Relaxed structures: I4/mmm Ba4Sb2O(001) on P4/nmm Ba2OTe(001)

1 cell of Ba4Sb2O(001) on 1 of Ba2OTe(001), with [100] along [100]; the film is strained by −4.0% and −4.0% in the plane and +2.8% along its normal. The learned potential PET-MAD placed the film on the substrate, for up to three pairs of terminations. DFT then relaxed up to 6 Å on each side of the interface, with the rest of the substrate held and the rest of the film rigid, and the same atoms of each slab alone.

The interface (20 Ba, 7 O, 6 Sb and 4 Te atoms), relaxed in r2SCAN+rVV10:
37
Lattice="5.0417 0 0 0 5.0417 0 0 0 60.48" pbc="T T F"
Ba 0.003 2.524 7.797
Te 2.523 0.003 8.119
O 0.005 2.526 10.177
Ba 5.036 0 11.083
Ba 2.514 2.521 11.078
O 2.521 0 11.959
Te 0 2.521 14.044
Ba 2.521 0 14.398
Ba 0 2.521 17.712
Te 2.521 0 18.067
O 0 2.521 20.151
Ba 5.041 0.003 21.038
Ba 2.52 2.526 21.037
O 2.519 0.006 21.936
Te 5.04 2.529 23.973
Ba 2.519 0.008 24.377
Ba 5.04 2.538 27.51
Sb 2.518 0.017 28.111
O 5.04 2.539 30.268
Ba 5.038 0.018 30.633
Ba 2.518 2.539 30.632
Sb 2.518 0.018 33.344
Ba 5.039 2.539 33.977
Ba 2.517 0.019 36.885
Sb 5.039 2.54 37.519
O 2.518 0.019 40.117
Ba 5.039 0.018 40.117
Ba 2.519 2.539 40.114
Sb 5.039 2.539 42.711
Ba 2.518 0.018 43.345
Ba 5.038 2.54 46.252
Sb 2.518 0.019 46.887
Ba 5.038 0.02 49.608
Ba 2.519 2.542 49.613
O 0 2.544 50.071
Sb 2.517 0.021 52.099
Ba 5.04 2.543 52.723

The strained slab of I4/mmm Ba4Sb2O(001) alone (12 Ba, 3 O and 6 Sb atoms), relaxed in r2SCAN+rVV10:
21
Lattice="5.0417 0 0 0 5.0417 0 0 0 38.4" pbc="T T F"
Ba 5.038 2.544 6.6
Sb 2.518 0.023 7.193
O 5.039 2.544 9.225
Ba 5.039 0.023 9.685
Ba 2.518 2.543 9.683
Sb 2.518 0.021 12.428
Ba 5.039 2.542 13.061
Ba 2.517 0.021 15.969
Sb 5.038 2.543 16.603
O 2.518 0.021 19.201
Ba 5.039 0.02 19.201
Ba 2.519 2.542 19.198
Sb 5.039 2.542 21.795
Ba 2.518 0.021 22.429
Ba 5.038 2.542 25.336
Sb 2.518 0.022 25.971
Ba 5.038 0.022 28.692
Ba 2.519 2.545 28.697
O 0 2.547 29.155
Sb 2.517 0.024 31.183
Ba 5.04 2.546 31.807
